Relaxed point defects in Li2O (Pnma)

Each is one defect in a periodic cell, named by the atoms that it adds and removes. Nearby atoms may have rearranged, and its site needn't be the most stable one. Unless it was free, the lattice is the bulk crystal's, which may come from another functional.

As in place of one O atom (AsLi160O79, charge -1), loosely relaxed in r2SCAN:
240
Lattice="0 12.3575 0 -10.1084 6.1787 -5.8127 -5.0542 6.1787 11.6255" pbc="T T T"
Li -10.073 6.952 -4.999
Li -9.983 9.957 -4.893
Li -10.037 13.13 -4.878
Li -9.983 16.303 -4.893
Li -7.47 6.952 -3.973
Li -7.517 10.036 -3.88
Li -7.518 16.222 -3.879
Li -7.538 13.129 -3.804
O -8.906 8.552 -3.687
O -8.906 17.707 -3.687
O -8.853 11.595 -3.497
O -8.853 14.663 -3.497
Li -10.893 8.515 -3.414
Li -10.797 11.56 -3.368
Li -10.796 14.698 -3.368
Li -10.892 17.744 -3.413
Li -9.576 6.951 -2.777
O -11.524 19.308 -2.55
Li -4.336 3.852 -2.463
O -6.189 6.952 -2.47
Li -4.305 6.951 -2.451
Li -9.352 10.005 -2.461
Li -4.336 10.05 -2.463
Li -9.352 16.254 -2.46
Li -9.393 13.129 -2.44
Li -4.332 13.13 -2.447
O -11.339 10.034 -2.281
O -6.299 10.03 -2.348
O -11.331 13.129 -2.309
O -6.286 13.13 -2.31
O -11.339 16.225 -2.282
O -6.299 16.23 -2.348
Li -7.604 5.522 -2.142
Li -7.604 8.381 -2.142
Li -7.699 11.564 -1.928
Li -7.699 14.694 -1.928
Li -5.132 11.6 -0.951
Li -5.132 14.659 -0.95
Li -5.06 5.346 -0.922
Li -5.06 8.555 -0.922
Li -10.156 11.619 -0.905
Li -10.155 14.64 -0.905
Li -10.228 8.869 -0.836
Li -10.228 17.389 -0.832
As -8.884 6.953 -0.677
O -3.752 3.86 -0.616
O -3.768 6.951 -0.57
O -3.752 10.04 -0.615
O -8.82 13.129 -0.578
O -3.774 13.129 -0.587
Li -1.796 3.875 -0.46
Li -1.81 6.951 -0.457
Li -6.878 10.023 -0.495
Li -1.796 10.027 -0.46
O -8.838 10.221 -0.534
Li -6.868 13.129 -0.472
Li -1.829 13.13 -0.514
O -8.838 16.037 -0.533
Li -6.879 16.236 -0.495
Li -11.543 19.307 -0.543
Li -6.609 6.951 -0.448
Li -12.001 10.076 -0.438
Li -11.93 13.13 -0.445
Li -12 16.183 -0.438
Li -3.242 11.561 0.424
Li -3.242 14.698 0.424
O -1.303 2.319 0.503
Li -3.241 5.399 0.475
Li -3.241 8.502 0.475
Li -8.27 11.639 0.489
O -1.303 11.583 0.503
Li -8.269 14.62 0.489
O -6.224 5.338 0.623
O -1.278 5.409 0.589
O -1.278 8.493 0.589
O -6.225 8.564 0.624
Li -8.219 8.694 0.584
O -11.417 11.619 0.611
O -6.335 11.603 0.588
O -11.416 14.64 0.611
O -6.335 14.655 0.588
Li -8.219 17.566 0.585
O -11.471 8.606 0.683
O -11.472 17.653 0.683
Li -4.995 10.087 0.924
Li -10.062 13.13 0.945
Li -5.01 13.13 0.909
Li -4.996 16.171 0.924
Li -4.912 6.951 1.012
Li -10.047 10.163 1.005
Li -10.045 16.096 1.006
Li -10.158 19.316 1.21
Li -2.535 13.129 1.834
Li -7.567 6.951 1.87
Li -12.537 9.973 1.929
Li -12.549 13.131 1.941
Li -12.535 16.288 1.928
Li -2.487 3.879 2.011
Li -2.431 6.951 1.985
Li -2.486 10.022 2.01
Li -7.51 13.13 2
Li -12.566 19.308 1.959
Li -7.5 10.12 2.055
Li -7.5 16.139 2.055
O -3.842 11.556 2.279
O -3.842 14.702 2.279
O -3.772 5.42 2.353
O -3.772 8.481 2.353
O -8.848 8.553 2.423
O -8.864 11.6 2.351
Li -5.759 11.589 2.449
O -8.864 14.659 2.352
Li -5.759 14.67 2.45
O -8.846 17.706 2.425
Li -5.747 5.394 2.453
Li -5.747 8.507 2.453
Li -10.802 8.558 2.496
Li -10.84 11.602 2.475
Li -10.84 14.659 2.476
Li -10.799 17.704 2.493
Li -4.344 13.129 3.338
Li -4.326 6.951 3.397
Li -4.32 10.039 3.381
Li -9.373 10.066 3.416
Li -9.396 13.13 3.378
Li -9.372 16.194 3.417
Li -4.321 16.22 3.381
Li -9.332 19.309 3.413
O -6.282 6.951 3.492
O -11.34 10.065 3.505
O -6.274 10.062 3.525
O -11.344 13.131 3.48
O -6.297 13.129 3.495
O -11.34 16.196 3.504
O -6.273 16.197 3.526
O -11.312 19.309 3.465
Li -2.56 5.431 3.845
Li -7.59 8.496 3.837
Li -2.56 8.47 3.845
Li -12.717 11.574 3.809
Li -2.607 11.702 3.81
Li -2.608 14.556 3.81
Li -12.717 14.687 3.809
Li -12.721 17.757 3.841
Li -7.589 17.764 3.838
Li -12.723 20.86 3.842
Li -7.636 11.625 3.885
Li -7.636 14.634 3.885
Li -5.109 5.39 4.893
Li -10.138 8.495 4.879
Li -5.11 8.512 4.892
Li -10.159 11.583 4.893
Li -5.118 11.571 4.876
Li -10.159 14.678 4.893
Li -5.118 14.689 4.877
Li -10.137 17.765 4.878
O -3.769 6.951 5.243
O -3.797 10.03 5.243
O -13.856 13.13 5.151
O -8.805 13.13 5.228
O -3.769 13.13 5.178
O -13.856 16.242 5.175
O -3.797 16.229 5.244
O -13.861 19.309 5.214
O -13.856 22.376 5.175
Li -11.903 10.038 5.333
O -8.815 10.055 5.26
Li -11.899 13.13 5.299
Li -11.902 16.223 5.333
O -8.815 16.206 5.26
Li -11.898 19.309 5.337
O -8.814 19.309 5.262
Li -6.862 6.952 5.354
Li -6.862 10.046 5.366
Li -6.836 13.13 5.374
Li -6.861 16.214 5.366
Li -13.336 11.584 6.179
Li -3.234 11.624 6.239
Li -3.234 14.635 6.24
Li -13.336 14.676 6.178
Li -3.265 5.412 6.297
Li -8.291 8.498 6.281
Li -3.265 8.491 6.297
Li -8.294 11.592 6.287
Li -8.294 14.669 6.287
Li -13.342 17.771 6.266
Li -8.291 17.763 6.282
Li -13.342 20.846 6.267
O -6.348 8.498 6.396
O -11.382 11.591 6.372
O -6.34 11.591 6.402
O -11.382 14.669 6.372
O -6.34 14.67 6.402
O -11.385 17.762 6.387
O -6.348 17.763 6.396
O -11.385 20.857 6.386
Li -5.005 6.952 6.745
Li -10.045 10.019 6.741
Li -4.963 13.13 6.747
Li -10.045 16.242 6.742
Li -4.979 10.061 6.761
Li -10.059 13.13 6.758
Li -4.979 16.199 6.761
Li -10.044 19.309 6.758
Li -7.516 10.049 7.777
Li -7.505 13.13 7.787
Li -7.516 16.21 7.778
Li -7.532 19.309 7.783
O -3.834 5.402 8.123
O -8.875 8.493 8.133
O -3.834 8.5 8.123
O -8.831 11.571 8.133
O -3.839 11.605 8.126
O -8.831 14.688 8.133
O -3.839 14.656 8.126
O -8.875 17.766 8.133
Li -5.78 8.499 8.238
Li -10.77 11.575 8.225
Li -10.769 14.685 8.226
Li -5.78 17.762 8.238
Li -5.778 11.595 8.259
Li -5.778 14.666 8.259
Li -10.85 17.767 8.263
Li -10.85 20.851 8.263
Li -4.339 6.951 9.145
Li -4.333 10.054 9.146
Li -4.334 16.207 9.146
Li -4.35 13.13 9.177
O -6.3 6.952 9.275
O -6.287 10.039 9.294
O -6.303 13.13 9.314
O -6.287 16.222 9.294
Li -7.641 8.522 9.652
Li -7.633 11.569 9.654
Li -7.633 14.69 9.654
Li -7.641 17.738 9.651
Li -5.138 8.517 10.617
Li -5.138 17.742 10.618
Li -5.102 11.578 10.698
Li -5.102 14.681 10.699

As in place of one O atom (AsLi160O79, charge +1), loosely relaxed in r2SCAN:
240
Lattice="0 12.3575 0 -10.1084 6.1787 -5.8127 -5.0542 6.1787 11.6255" pbc="T T T"
Li -10.132 6.951 -5.135
Li -9.939 9.977 -4.876
Li -10.02 13.13 -4.875
Li -9.94 16.284 -4.876
Li -7.481 10.118 -3.908
Li -7.482 16.142 -3.908
Li -7.526 13.13 -3.837
O -8.841 8.653 -3.701
O -8.841 17.605 -3.7
O -8.852 11.619 -3.513
O -8.852 14.639 -3.512
Li -10.804 11.564 -3.379
Li -10.803 14.694 -3.379
Li -10.754 8.519 -3.319
Li -10.754 17.74 -3.319
Li -9.152 6.951 -3.125
Li -4.309 3.844 -2.471
O -6.2 6.952 -2.491
Li -9.303 10.076 -2.458
Li -4.309 10.059 -2.471
Li -9.409 13.129 -2.469
Li -9.303 16.183 -2.458
O -6.274 10.035 -2.354
Li -4.321 13.13 -2.444
O -6.275 16.225 -2.354
O -11.338 10.027 -2.267
O -11.356 13.129 -2.333
O -6.276 13.13 -2.312
O -11.337 16.232 -2.267
Li -7.549 5.435 -2.232
Li -7.549 8.466 -2.231
O -10.786 19.308 -2.057
Li -7.679 11.643 -1.951
Li -7.679 14.615 -1.95
Li -5.063 5.339 -0.963
Li -5.063 8.562 -0.962
Li -5.125 11.583 -0.952
Li -5.125 14.674 -0.953
As -9.098 6.943 -0.926
Li -10.336 8.934 -0.897
Li -10.157 11.644 -0.913
Li -10.157 14.615 -0.913
Li -10.337 17.325 -0.897
O -3.767 3.859 -0.599
Li -6.616 6.95 -0.587
O -3.783 6.95 -0.591
O -3.767 10.042 -0.598
O -8.802 13.13 -0.605
O -3.783 13.129 -0.568
Li -1.803 6.951 -0.471
Li -6.904 10.04 -0.525
O -8.856 10.22 -0.548
Li -11.949 13.13 -0.474
Li -6.84 13.129 -0.461
Li -1.872 13.13 -0.512
O -8.856 16.04 -0.548
Li -6.904 16.219 -0.525
Li -1.801 3.857 -0.44
Li -1.801 10.046 -0.44
Li -11.996 10.148 -0.395
Li -11.996 16.11 -0.394
Li -11.767 19.308 -0.354
Li -3.274 11.563 0.45
Li -3.274 14.696 0.449
O -6.368 5.414 0.533
Li -3.229 5.395 0.458
O -6.368 8.486 0.533
Li -3.229 8.506 0.458
Li -8.331 8.704 0.504
Li -8.273 11.647 0.474
Li -8.274 14.613 0.474
Li -8.332 17.556 0.504
O -1.306 2.281 0.599
O -1.285 5.4 0.587
O -1.285 8.503 0.587
O -11.423 11.64 0.607
O -6.316 11.582 0.598
O -1.306 11.622 0.599
O -11.422 14.619 0.607
O -6.316 14.677 0.597
O -11.473 8.625 0.657
O -11.473 17.633 0.657
Li -5.031 3.89 0.894
Li -5.031 10.01 0.895
Li -10.07 13.13 0.939
Li -5.019 13.129 0.907
Li -4.931 6.951 0.96
Li -10.062 10.183 1.002
Li -10.062 16.076 1.002
Li -10.086 19.312 1.25
Li -2.51 13.129 1.838
Li -7.521 6.95 1.9
Li -2.431 6.95 1.934
Li -12.525 13.13 1.915
Li -2.429 3.817 1.98
Li -12.549 10.007 1.957
Li -7.499 10.143 1.995
Li -2.429 10.084 1.98
Li -7.502 13.13 2.017
Li -7.499 16.117 1.994
Li -12.549 16.254 1.957
Li -12.618 19.309 2.034
O -3.835 5.412 2.288
O -8.874 8.501 2.336
O -3.835 8.489 2.288
O -8.862 11.594 2.33
O -8.862 14.667 2.33
O -8.874 17.759 2.336
Li -5.804 5.411 2.412
Li -5.805 8.49 2.412
Li -5.724 11.597 2.448
O -3.749 11.595 2.357
Li -5.724 14.662 2.448
O -3.75 14.663 2.357
Li -10.843 8.552 2.479
Li -10.836 11.605 2.47
Li -10.836 14.656 2.47
Li -10.842 17.709 2.477
Li -4.357 6.951 3.339
Li -4.354 10.005 3.323
Li -4.354 16.253 3.323
Li -9.375 10.044 3.373
O -11.335 13.13 3.448
Li -9.394 13.13 3.359
Li -4.287 13.129 3.37
Li -9.375 16.217 3.373
Li -9.36 19.309 3.408
O -6.311 6.951 3.458
O -11.331 10.067 3.496
O -6.281 10.052 3.472
O -6.244 13.13 3.499
O -11.331 16.194 3.496
O -6.281 16.208 3.472
O -11.318 19.309 3.464
Li -2.597 5.438 3.801
Li -7.632 8.498 3.814
Li -2.596 8.463 3.801
Li -12.721 11.574 3.793
Li -12.721 14.687 3.793
Li -7.631 17.761 3.814
Li -7.645 11.611 3.868
Li -7.645 14.649 3.868
Li -12.745 17.745 3.866
Li -12.746 20.874 3.867
Li -2.725 11.439 3.999
Li -2.725 14.818 3.999
Li -5.121 5.41 4.849
Li -5.121 8.492 4.849
Li -5.136 11.567 4.837
Li -5.136 14.693 4.837
Li -10.154 8.496 4.871
Li -10.133 11.561 4.859
Li -10.133 14.7 4.86
Li -10.155 17.766 4.871
O -13.844 13.13 5.146
O -3.787 6.951 5.192
O -8.796 10.038 5.217
O -3.782 10.041 5.188
Li -11.866 13.131 5.229
O -8.765 13.13 5.192
O -3.651 13.129 5.179
O -13.851 16.239 5.16
O -8.796 16.223 5.217
O -3.781 16.218 5.189
O -13.861 19.309 5.208
O -8.816 19.31 5.235
O -13.851 22.379 5.16
Li -6.867 6.952 5.327
Li -11.889 10.049 5.325
Li -6.853 10.031 5.331
Li -11.889 16.213 5.325
Li -6.853 16.229 5.331
Li -11.896 19.309 5.33
Li -6.829 13.13 5.353
Li -13.314 11.58 6.172
Li -13.314 14.681 6.171
Li -13.343 17.78 6.247
Li -13.343 20.839 6.247
Li -3.288 5.431 6.278
Li -8.278 8.491 6.26
Li -3.288 8.471 6.278
Li -8.259 11.575 6.26
Li -3.253 11.589 6.294
Li -8.26 14.686 6.26
Li -3.253 14.671 6.294
Li -8.278 17.77 6.26
O -6.335 8.495 6.375
O -11.341 11.622 6.354
O -6.309 11.585 6.372
O -11.341 14.639 6.354
O -6.309 14.676 6.372
O -11.385 17.753 6.39
O -6.335 17.766 6.375
O -11.385 20.866 6.39
Li -5.017 6.951 6.714
Li -10.016 10.007 6.719
Li -4.993 10.038 6.72
Li -9.957 13.13 6.697
Li -4.956 13.13 6.732
Li -4.993 16.222 6.72
Li -10.015 16.255 6.72
Li -10.029 19.309 6.748
Li -12.184 13.131 7.453
Li -7.502 10.033 7.767
Li -7.493 13.131 7.775
Li -7.502 16.228 7.766
Li -7.531 19.309 7.776
O -3.834 5.397 8.104
O -8.856 8.491 8.12
O -3.834 8.506 8.104
O -8.808 11.567 8.111
O -3.836 11.605 8.134
O -8.807 14.693 8.111
O -3.836 14.656 8.134
O -8.856 17.769 8.12
Li -5.77 8.491 8.229
Li -10.718 11.55 8.2
Li -5.771 11.587 8.245
Li -10.718 14.71 8.2
Li -5.771 14.674 8.244
Li -5.77 17.77 8.229
Li -10.819 17.774 8.258
Li -10.819 20.844 8.258
Li -4.331 6.952 9.133
Li -4.34 10.052 9.132
Li -4.34 16.208 9.132
Li -9.338 13.13 9.152
Li -4.373 13.13 9.191
O -6.304 6.952 9.291
O -6.289 10.023 9.308
O -6.308 13.131 9.299
O -6.289 16.238 9.308
Li -7.627 8.518 9.625
Li -7.611 11.57 9.639
Li -7.611 14.691 9.639
Li -7.628 17.743 9.625
Li -5.139 8.549 10.608
Li -5.139 17.711 10.607
Li -5.111 11.566 10.695
Li -5.111 14.693 10.696

As in place of one O atom (AsLi160O79, atomic moments summing to 0.6 μB), relaxed in r2SCAN:
240
Lattice="0 12.3575 0 -10.1084 6.1787 -5.8127 -5.0542 6.1787 11.6255" pbc="T T T"
Li -10.088 6.951 -5.009
Li -9.993 9.984 -4.89
Li -10.034 13.13 -4.873
Li -9.993 16.278 -4.891
Li -7.434 6.953 -3.979
Li -7.494 10.044 -3.894
Li -7.493 16.216 -3.893
Li -7.521 13.13 -3.831
O -8.891 8.544 -3.634
O -8.893 17.714 -3.635
O -8.847 11.594 -3.49
O -8.847 14.664 -3.49
Li -10.889 8.518 -3.413
Li -10.796 11.567 -3.361
Li -10.796 14.693 -3.361
Li -10.89 17.741 -3.415
Li -9.543 6.95 -2.793
Li -4.326 3.85 -2.455
O -6.19 6.952 -2.453
Li -9.329 10.017 -2.468
Li -4.326 10.051 -2.454
Li -9.328 16.241 -2.47
O -11.49 19.307 -2.496
Li -4.296 6.951 -2.441
Li -9.382 13.129 -2.435
Li -4.324 13.129 -2.44
O -11.331 10.034 -2.266
O -6.291 10.034 -2.349
O -11.327 13.13 -2.301
O -6.285 13.13 -2.312
O -11.331 16.225 -2.268
O -6.291 16.227 -2.349
Li -7.547 8.411 -2.15
Li -7.55 5.493 -2.149
Li -7.636 11.59 -1.975
Li -7.636 14.669 -1.974
Li -5.026 5.342 -0.903
Li -5.028 8.556 -0.904
Li -10.337 8.835 -0.917
Li -10.179 11.591 -0.928
Li -5.12 11.601 -0.936
Li -10.177 14.668 -0.928
Li -5.119 14.656 -0.936
Li -10.338 17.423 -0.924
O -3.751 3.858 -0.599
As -8.872 6.946 -0.642
O -3.769 6.95 -0.556
O -3.752 10.041 -0.599
O -8.819 13.13 -0.576
O -3.776 13.129 -0.576
Li -1.797 3.87 -0.451
Li -6.859 10.019 -0.491
Li -1.798 10.032 -0.451
O -8.837 10.088 -0.538
Li -6.873 13.13 -0.456
Li -1.833 13.13 -0.504
O -8.836 16.171 -0.54
Li -6.858 16.24 -0.492
Li -11.703 19.309 -0.494
Li -6.548 6.948 -0.439
Li -1.809 6.951 -0.448
Li -12.019 10.084 -0.426
Li -11.92 13.131 -0.436
Li -12.018 16.176 -0.427
Li -3.238 11.565 0.439
Li -3.237 14.694 0.439
O -1.295 2.316 0.524
Li -3.229 5.397 0.486
Li -3.229 8.503 0.485
Li -8.289 11.602 0.474
O -1.296 11.587 0.523
Li -8.289 14.658 0.475
O -6.23 5.349 0.619
O -1.275 5.406 0.6
O -6.234 8.549 0.618
O -1.275 8.496 0.6
O -11.405 11.606 0.603
O -6.347 11.592 0.591
O -11.405 14.656 0.602
O -6.346 14.667 0.59
O -11.466 8.582 0.669
Li -8.176 8.691 0.669
Li -8.172 17.568 0.666
O -11.462 17.681 0.663
Li -4.991 10.082 0.939
Li -10.057 13.13 0.936
Li -5.006 13.129 0.921
Li -4.991 16.175 0.939
Li -4.887 6.949 1.043
Li -10.071 10.094 0.991
Li -10.07 16.171 0.987
Li -10.239 19.327 1.219
Li -7.551 6.951 1.938
Li -2.519 13.129 1.866
Li -2.486 3.885 2.022
Li -2.428 6.951 1.992
Li -12.558 9.991 1.956
Li -2.486 10.016 2.02
Li -12.561 13.132 1.965
Li -7.517 13.13 1.991
Li -12.555 16.27 1.954
Li -12.606 19.312 1.999
Li -7.505 10.162 2.089
Li -7.507 16.1 2.093
O -8.861 11.6 2.349
O -3.836 11.559 2.293
O -3.836 14.7 2.293
O -3.779 5.421 2.356
O -3.78 8.48 2.355
O -8.855 8.551 2.43
O -8.859 14.661 2.35
O -8.849 17.709 2.43
Li -5.757 5.389 2.461
Li -5.757 8.512 2.46
Li -10.821 8.559 2.519
Li -10.834 11.599 2.466
Li -5.76 11.593 2.458
Li -10.832 14.665 2.464
Li -5.76 14.667 2.457
Li -10.815 17.708 2.51
Li -4.349 13.13 3.346
Li -4.337 6.951 3.405
Li -4.324 10.034 3.387
Li -9.383 10.071 3.42
Li -9.402 13.131 3.373
Li -9.383 16.191 3.42
Li -4.324 16.225 3.388
Li -9.345 19.309 3.419
O -6.289 6.951 3.495
O -11.345 10.07 3.509
O -6.273 10.066 3.532
O -11.341 13.133 3.485
O -6.291 13.13 3.505
O -11.344 16.196 3.506
O -6.272 16.194 3.533
O -11.315 19.31 3.461
Li -12.711 11.578 3.821
Li -2.629 11.693 3.822
Li -2.629 14.565 3.822
Li -12.709 14.685 3.82
Li -2.573 5.446 3.858
Li -7.606 8.506 3.861
Li -2.572 8.457 3.856
Li -7.648 11.645 3.902
Li -7.648 14.615 3.903
Li -12.729 17.752 3.861
Li -7.605 17.754 3.863
Li -12.736 20.868 3.866
Li -5.112 5.389 4.899
Li -10.131 8.499 4.893
Li -5.112 8.514 4.898
Li -10.163 11.59 4.896
Li -5.127 11.56 4.873
Li -10.162 14.67 4.896
Li -5.128 14.701 4.872
Li -10.132 17.762 4.891
O -3.763 6.952 5.243
O -3.798 10.03 5.249
O -13.857 13.13 5.169
O -8.8 13.13 5.228
O -3.745 13.131 5.185
O -13.855 16.24 5.192
O -13.857 19.31 5.221
O -13.856 22.378 5.192
Li -11.901 10.042 5.34
O -8.813 10.053 5.261
Li -11.905 13.131 5.307
Li -11.901 16.22 5.339
O -8.813 16.208 5.26
O -3.798 16.231 5.251
Li -11.893 19.31 5.337
O -8.813 19.31 5.264
Li -6.86 6.952 5.359
Li -6.862 10.049 5.371
Li -6.835 13.13 5.384
Li -6.862 16.212 5.372
Li -13.345 11.585 6.203
Li -13.345 14.676 6.203
Li -3.265 5.419 6.304
Li -8.285 8.498 6.29
Li -3.265 8.485 6.303
Li -8.288 11.59 6.294
Li -3.249 11.611 6.261
Li -8.288 14.671 6.294
Li -3.251 14.651 6.261
Li -13.342 17.772 6.27
Li -8.286 17.764 6.29
Li -13.342 20.846 6.271
O -6.344 8.498 6.403
O -11.384 11.594 6.387
O -6.332 11.593 6.406
O -11.383 14.668 6.387
O -6.332 14.668 6.406
O -11.383 17.762 6.394
O -6.345 17.765 6.403
O -11.383 20.858 6.395
Li -10.038 10.022 6.744
Li -4.972 13.13 6.744
Li -10.038 16.24 6.743
Li -5.002 6.952 6.751
Li -4.987 10.054 6.764
Li -10.049 13.13 6.756
Li -4.988 16.208 6.764
Li -10.037 19.31 6.76
Li -7.51 10.045 7.785
Li -7.5 13.13 7.797
Li -7.511 16.215 7.785
Li -7.526 19.309 7.79
O -3.827 5.404 8.133
O -8.866 8.493 8.139
O -3.826 8.501 8.132
O -8.824 11.572 8.141
O -3.833 11.601 8.139
O -8.823 14.686 8.141
O -3.835 14.661 8.141
O -8.867 17.765 8.14
Li -5.774 8.496 8.247
Li -10.747 11.576 8.229
Li -10.746 14.684 8.228
Li -5.774 17.766 8.247
Li -5.772 11.594 8.264
Li -5.773 14.668 8.264
Li -10.823 17.768 8.259
Li -10.823 20.849 8.259
Li -4.338 6.952 9.159
Li -4.335 10.05 9.16
Li -4.356 13.13 9.19
Li -4.337 16.212 9.16
O -6.298 6.952 9.288
O -6.284 10.038 9.304
O -6.299 13.13 9.324
O -6.285 16.224 9.305
Li -7.633 8.519 9.654
Li -7.617 11.569 9.654
Li -7.618 14.691 9.655
Li -7.633 17.742 9.654
Li -5.137 8.521 10.628
Li -5.137 17.74 10.628
Li -5.107 11.58 10.702
Li -5.108 14.681 10.702

Sb in place of one O atom (Li64O31Sb, charge -1), loosely relaxed in r2SCAN:
96
Lattice="5.0542 -6.1787 5.8127 -5.0542 -6.1787 5.8127 5.0542 -6.1787 -5.8127" pbc="T T T"
Li 4.288 -6.96 -3.384
O 3.608 -5.408 -2.546
Li 5.829 -8.436 -2.447
O 3.835 -8.466 -2.24
Li 2.491 -10.08 -1.973
Li 2.44 -6.832 -1.956
Li 2.441 -3.986 -1.956
Li 7.444 -9.981 -1.887
Li 5.016 -10.059 -0.914
Li 4.862 -7.424 -0.82
O 1.319 -11.588 -0.64
O 6.356 -11.585 -0.57
Li 8.299 -11.588 -0.553
O 1.264 -8.492 -0.601
O 1.258 -5.406 -0.591
O 1.266 -2.325 -0.598
Li 3.266 -11.585 -0.507
O 6.321 -8.703 -0.525
Li 3.536 -5.41 -0.524
Li 3.136 -8.542 -0.427
Li 1.799 -10.054 0.387
Li 6.908 -10.085 0.474
Li 1.778 -6.921 0.48
Li 1.782 -3.895 0.483
O 3.752 -10.088 0.563
O 3.641 -7.09 0.7
Li -0.005 -11.59 0.771
Li 5.091 -11.587 0.929
Li 0.087 -8.601 0.925
Li 0.092 -2.213 0.93
Li 5.132 -8.634 1.006
Li 0.133 -5.409 1.083
Li 2.672 -11.577 1.795
Li 7.582 -11.59 1.85
Li 2.589 -8.424 1.914
Li 7.635 -14.6 2.127
O 1.195 -13.203 2.111
O 1.197 -9.968 2.113
Li 2.534 -5.41 2.07
O 6.29 -13.149 2.297
O 6.289 -10.022 2.299
Li 4.371 -13.124 2.411
Li -0.769 -10.034 2.424
Li 4.372 -10.049 2.419
O 1.247 -6.92 2.392
O 1.248 -3.893 2.394
Li -0.683 -6.993 2.482
Li 4.329 -7.045 2.496
Li -0.681 -3.821 2.484
Li 0.555 -11.585 2.925
O 3.918 -11.587 3.318
Li 5.785 -11.587 3.344
Li 5.775 -14.629 3.401
Li 0.772 -8.553 3.358
Li 5.775 -8.542 3.404
Li 0.701 -5.408 3.421
O 3.88 -5.406 3.431
O 3.799 -14.617 3.494
O 3.801 -8.552 3.492
O -1.238 -5.408 3.471
Li 2.548 -13.041 3.605
Li 2.543 -10.122 3.615
O -1.216 -8.528 3.572
Li -2.563 -6.914 3.844
Li 2.392 -7.018 3.924
Li 5.004 -16.199 4.811
Li 5.007 -6.976 4.812
Li 5.036 -13.211 4.925
Li 5.042 -9.964 4.932
Li -0.034 -6.937 4.897
Li -0.188 -9.575 4.983
Sb 1.186 -11.596 5.16
Li 3.235 -14.642 5.33
Li 3.242 -8.528 5.332
O 1.27 -8.297 5.282
Li 3.594 -11.586 5.377
Li -1.916 -8.455 5.386
Li -3.248 -6.94 6.202
O 3.77 -16.246 6.312
Li 1.851 -6.911 6.282
O 3.768 -6.927 6.315
O -1.298 -6.907 6.369
Li 1.917 -13.4 6.462
O 3.9 -13.218 6.478
O 3.9 -9.954 6.48
O -1.407 -9.906 6.512
Li 1.922 -9.776 6.459
Li 0.079 -8.371 6.817
Li -0.236 -11.571 7.079
Li 2.554 -11.589 7.675
Li -2.468 -8.571 7.73
Li 2.579 -14.749 7.946
O 1.255 -13.226 8.259
Li -0.732 -9.944 8.315
O 1.251 -9.947 8.257
Li 0.766 -11.588 9.174

Sb in place of one O atom (Li64O31Sb, charge +1), loosely relaxed in r2SCAN:
96
Lattice="5.0542 -6.1787 5.8127 -5.0542 -6.1787 5.8127 5.0542 -6.1787 -5.8127" pbc="T T T"
Li 4.409 -6.995 -3.288
Li 5.832 -8.534 -2.445
O 3.812 -8.5 -2.242
O 4.124 -5.413 -2.21
Li 2.455 -10.088 -2.049
Li 7.392 -10.103 -1.898
Li 2.365 -7.044 -1.777
Li 2.359 -3.759 -1.775
Li 5.011 -10.088 -0.909
Li 4.779 -7.533 -0.842
O 1.29 -11.586 -0.612
O 6.349 -11.583 -0.616
O 1.251 -8.495 -0.623
O 1.332 -5.406 -0.579
O 1.251 -2.32 -0.625
Li 3.252 -11.587 -0.55
Li 8.25 -11.586 -0.499
O 6.294 -8.708 -0.512
Li 3.116 -8.635 -0.387
Li 3.339 -5.406 -0.306
Li 1.786 -10.075 0.395
Li 6.88 -10.115 0.514
Li 1.749 -6.952 0.492
Li 1.747 -3.862 0.493
Li -0.11 -11.581 0.647
O 3.793 -10.125 0.6
O 3.628 -7.124 0.67
Li 5.153 -11.587 0.906
Li 0.122 -8.601 0.957
Li 5.078 -8.606 1.012
Li 0.1 -5.406 1.001
Li 0.12 -2.216 0.954
Li 2.996 -11.583 1.677
Li 2.589 -8.407 1.932
Li 2.488 -5.407 2.045
O 1.243 -13.325 2.122
Li 7.712 -11.582 2.062
O 1.244 -9.858 2.119
O 1.192 -6.91 2.343
O 1.19 -3.911 2.344
O 6.376 -13.111 2.386
O 6.374 -10.058 2.387
Li -0.732 -6.977 2.439
Li -0.736 -3.842 2.437
Li 4.44 -13.124 2.463
Li 0.911 -11.592 2.541
Li -0.64 -10.006 2.532
Li 4.442 -10.046 2.461
Li 4.259 -7.01 2.494
Li 5.797 -14.69 3.348
Li 5.795 -8.478 3.344
O 3.911 -11.584 3.376
Li 5.812 -11.586 3.416
Li 0.784 -8.466 3.372
O -1.29 -5.41 3.443
Li 0.625 -5.41 3.365
O 3.826 -14.639 3.518
O 3.824 -8.534 3.516
O 3.798 -5.406 3.48
Li 2.552 -13.124 3.564
Li 2.556 -10.054 3.561
O -1.24 -8.5 3.57
Li -2.6 -6.91 3.763
Li 2.339 -6.894 3.915
Li 4.934 -16.116 4.812
Li 4.939 -7.048 4.815
Li 4.96 -13.273 4.878
Sb 0.894 -11.582 4.852
Li 4.957 -9.9 4.875
Li -0.039 -6.908 4.906
Li -0.275 -9.453 4.98
Li 3.173 -14.676 5.338
Li 3.519 -11.588 5.261
Li 3.175 -8.496 5.338
O 1.243 -8.286 5.307
Li -1.937 -8.357 5.428
Li -3.269 -6.919 6.21
Li 1.829 -6.876 6.327
O 3.757 -16.238 6.427
Li 1.78 -13.388 6.386
O 3.717 -13.127 6.395
O 3.717 -10.048 6.393
Li 1.783 -9.786 6.387
O -1.262 -6.867 6.413
O 3.76 -6.931 6.425
O -1.428 -9.87 6.486
Li 0.029 -8.384 6.832
Li 0.018 -11.588 7.185
Li 2.612 -11.593 7.681
Li -2.464 -8.59 7.747
Li 2.662 -14.837 7.829
Li 2.653 -8.345 7.836
O 1.176 -13.129 8.157
O 1.178 -10.038 8.158
Li -0.792 -9.982 8.306
Li 0.704 -11.585 9.245
